Relaxed structures: P2/c GdTaO4(010) on R-3m NaErS2(0001)

2 cells of GdTaO4(010) on 4 of NaErS2(0001), with [101] along [1-100]; the film is strained by +1.0% and −3.4% in the plane and +1.2% along its normal. The learned potential PET-MAD placed the film on the substrate, for up to three pairs of terminations. DFT then relaxed up to 6 Å on each side of the interface, with the rest of the substrate held and the rest of the film rigid, and the same atoms of each slab alone.

The interface (12 Er, 16 Gd, 12 Na, 64 O, 24 S and 16 Ta atoms), relaxed in r2SCAN+rVV10:
144
Lattice="-5.871 -3.3896 0 3.914 -6.7792 0 0 0 56" pbc="T T F"
Na -0.027 -6.795 6.757
Na -1.984 -3.405 6.757
S -0.007 -4.523 8.123
S -1.964 -1.134 8.123
S -1.956 -7.907 8.177
S -3.913 -4.517 8.177
Er -0.023 -9.05 9.707
Er -1.98 -5.661 9.707
Er 1.971 -5.643 9.657
Er 0.014 -2.253 9.657
S 0.017 -6.767 11.209
S 3.894 -6.79 11.213
S -1.94 -3.377 11.209
S 1.937 -3.4 11.213
Na -1.957 -7.909 12.992
Na -3.914 -4.519 12.992
Na 0 -4.519 12.992
Na -1.957 -1.13 12.992
S -1.957 -5.649 14.768
S 1.957 -5.649 14.768
S -3.914 -2.26 14.768
S 0 -2.26 14.768
Er 0 -6.779 16.265
Er -1.957 -3.39 16.265
Er 1.957 -3.39 16.265
Er 0 0 16.265
S -1.957 -7.909 17.762
S -3.914 -4.519 17.762
S 0 -4.519 17.762
S -1.957 -1.13 17.762
Na -1.957 -5.649 19.538
Na 1.957 -5.649 19.538
Na -3.914 -2.26 19.538
Na 0 -2.26 19.538
S -1.967 -3.392 21.339
S -1.962 -10.144 21.35
S -3.898 -6.791 21.35
S -0.031 -6.794 21.372
Er 1.967 -7.898 22.84
Er -3.932 -4.527 22.837
Er 0.012 -4.511 22.841
Er -1.997 -7.928 22.9
S 0.024 -2.243 24.284
S 1.922 -5.667 24.399
S -1.986 -5.624 24.375
S -3.914 -2.292 24.374
Na -1.824 -3.299 25.73
Na -0.114 -6.844 25.753
O -1.642 -3.09 28.046
O -2.55 -8.107 28.068
O -0.072 -6.801 28.053
O 0.854 -1.754 28.075
Gd 1.629 -5.75 28.977
Gd -3.338 -4.117 29.014
Ta -1.321 -7.469 29.242
Ta -0.391 -2.402 29.227
O 0.544 -4.016 29.949
O -1.292 -0.768 29.939
O -0.423 -9.102 29.956
O -2.258 -5.858 29.962
O -2.702 -8.39 30.756
O 0.029 -6.556 30.76
O -4.896 -4.878 30.764
O -1.735 -3.311 30.761
Ta -1.84 -10.021 31.435
Ta -0.854 -4.935 31.435
Gd 1.098 -8.326 31.816
Gd -3.792 -6.631 31.823
O 2.683 -6.979 32.66
O -2.205 -5.286 32.663
O 0.492 -4.585 32.664
O -4.404 -2.894 32.659
O -2.704 -7.819 33.596
O 0.011 -7.138 33.599
O -1.726 -2.735 33.596
O 0.99 -2.054 33.599
Gd 1.588 -5.783 34.436
Gd -3.304 -4.088 34.436
Ta -1.348 -7.478 34.835
Ta -0.369 -2.394 34.835
O -0.47 -9.116 35.539
O -2.226 -5.841 35.542
O 0.509 -4.031 35.539
O -1.248 -0.757 35.542
O -2.715 -8.384 36.246
O -1.737 -3.299 36.246
O 0.019 -6.575 36.251
O -4.873 -4.88 36.251
Ta -1.838 -10.021 36.954
Ta -0.86 -4.937 36.954
Gd 1.097 -8.326 37.352
Gd -3.795 -6.631 37.352
O 2.677 -6.972 38.191
O -2.216 -5.277 38.191
O 0.499 -4.596 38.19
O -4.393 -2.901 38.19
O -2.704 -7.819 39.123
O 0.011 -7.138 39.126
O -1.726 -2.735 39.123
O 0.99 -2.054 39.126
Gd 1.588 -5.783 39.962
Gd -3.304 -4.088 39.962
Ta -1.348 -7.478 40.361
Ta -0.369 -2.394 40.361
O -0.47 -9.116 41.065
O -2.226 -5.841 41.068
O 0.509 -4.031 41.065
O -1.248 -0.757 41.068
O -2.715 -8.384 41.773
O 0.019 -6.575 41.778
O -4.873 -4.88 41.778
O -1.737 -3.299 41.773
Ta -1.838 -10.021 42.48
Ta -0.86 -4.937 42.48
Gd 1.097 -8.326 42.878
Gd -3.795 -6.631 42.878
O 2.677 -6.972 43.717
O -2.216 -5.277 43.717
O 0.499 -4.596 43.717
O -4.393 -2.901 43.717
O -2.713 -7.83 44.622
O 0.02 -7.128 44.625
O -1.734 -2.746 44.622
O 0.998 -2.044 44.625
Gd 1.589 -5.783 45.458
Gd -3.304 -4.088 45.458
Ta -1.348 -7.478 45.834
Ta -0.369 -2.394 45.834
O -0.472 -9.106 46.502
O -2.224 -5.85 46.506
O 0.507 -4.022 46.502
O -1.246 -0.766 46.506
O -2.755 -8.405 47.321
O 0.056 -6.555 47.327
O -4.836 -4.86 47.327
O -1.776 -3.321 47.321
Ta -1.84 -10.022 48.05
Ta -0.861 -4.937 48.05
Gd 1.097 -8.327 48.211
Gd -3.795 -6.632 48.211
O -0.572 -9.342 49.19
O 2.765 -7.311 49.193
O -2.128 -5.616 49.193
O 0.407 -4.258 49.19

The strained slab of P2/c GdTaO4(010) alone (16 Gd, 64 O and 16 Ta atoms), relaxed in r2SCAN+rVV10:
96
Lattice="-5.871 -3.3896 0 3.914 -6.7792 0 0 0 34.56" pbc="T T F"
O -2.606 -8.147 6.683
O -0.109 -6.813 6.683
O -1.627 -3.062 6.683
O 0.869 -1.729 6.683
Gd 1.578 -5.786 7.642
Gd -3.314 -4.091 7.642
Ta -1.357 -7.48 7.846
Ta -0.379 -2.396 7.846
O -0.44 -9.1 8.574
O -2.274 -5.861 8.574
O 0.538 -4.015 8.574
O -1.295 -0.777 8.574
O -2.72 -8.395 9.385
O 0.005 -6.565 9.385
O -4.887 -4.87 9.385
O -1.741 -3.311 9.385
Ta -1.846 -10.022 10.058
Ta -0.868 -4.938 10.058
Gd 1.089 -8.327 10.441
Gd -3.803 -6.633 10.441
O 2.676 -6.984 11.284
O -2.216 -5.289 11.284
O 0.482 -4.588 11.283
O -4.41 -2.893 11.283
O -2.714 -7.821 12.219
O 0.002 -7.14 12.222
O -1.735 -2.737 12.219
O 0.98 -2.055 12.222
Gd 1.579 -5.785 13.059
Gd -3.314 -4.09 13.059
Ta -1.357 -7.48 13.457
Ta -0.379 -2.396 13.457
O -0.479 -9.118 14.161
O -2.236 -5.843 14.164
O 0.499 -4.033 14.161
O -1.257 -0.759 14.164
O -2.725 -8.385 14.868
O 0.009 -6.577 14.873
O -4.883 -4.882 14.873
O -1.746 -3.301 14.868
Ta -1.848 -10.023 15.576
Ta -0.869 -4.938 15.576
Gd 1.088 -8.328 15.974
Gd -3.805 -6.633 15.974
O 2.667 -6.974 16.813
O -2.225 -5.279 16.813
O 0.49 -4.598 16.813
O -4.403 -2.903 16.813
O -2.714 -7.821 17.745
O 0.002 -7.14 17.748
O -1.735 -2.737 17.745
O 0.98 -2.055 17.748
Gd 1.579 -5.785 18.585
Gd -3.314 -4.09 18.585
Ta -1.357 -7.48 18.983
Ta -0.379 -2.396 18.983
O -0.479 -9.118 19.688
O -2.236 -5.843 19.69
O 0.499 -4.033 19.688
O -1.257 -0.759 19.69
O -2.725 -8.385 20.395
O 0.009 -6.577 20.4
O -4.883 -4.882 20.4
O -1.746 -3.301 20.395
Ta -1.848 -10.023 21.103
Ta -0.869 -4.938 21.103
Gd 1.088 -8.328 21.501
Gd -3.805 -6.633 21.501
O 2.667 -6.974 22.34
O -2.225 -5.279 22.34
O 0.49 -4.598 22.339
O -4.403 -2.903 22.339
O -2.722 -7.832 23.245
O 0.01 -7.13 23.248
O -1.744 -2.748 23.245
O 0.989 -2.046 23.248
Gd 1.579 -5.785 24.08
Gd -3.313 -4.09 24.08
Ta -1.357 -7.48 24.456
Ta -0.379 -2.396 24.456
O -0.481 -9.108 25.124
O -2.234 -5.852 25.128
O 0.497 -4.024 25.124
O -1.255 -0.768 25.128
O -2.765 -8.407 25.943
O 0.047 -6.557 25.949
O -4.846 -4.862 25.949
O -1.786 -3.322 25.943
Ta -1.849 -10.024 26.672
Ta -0.871 -4.939 26.672
Gd 1.088 -8.329 26.833
Gd -3.805 -6.634 26.833
O -0.581 -9.344 27.813
O 2.755 -7.313 27.816
O -2.137 -5.618 27.816
O 0.397 -4.26 27.813
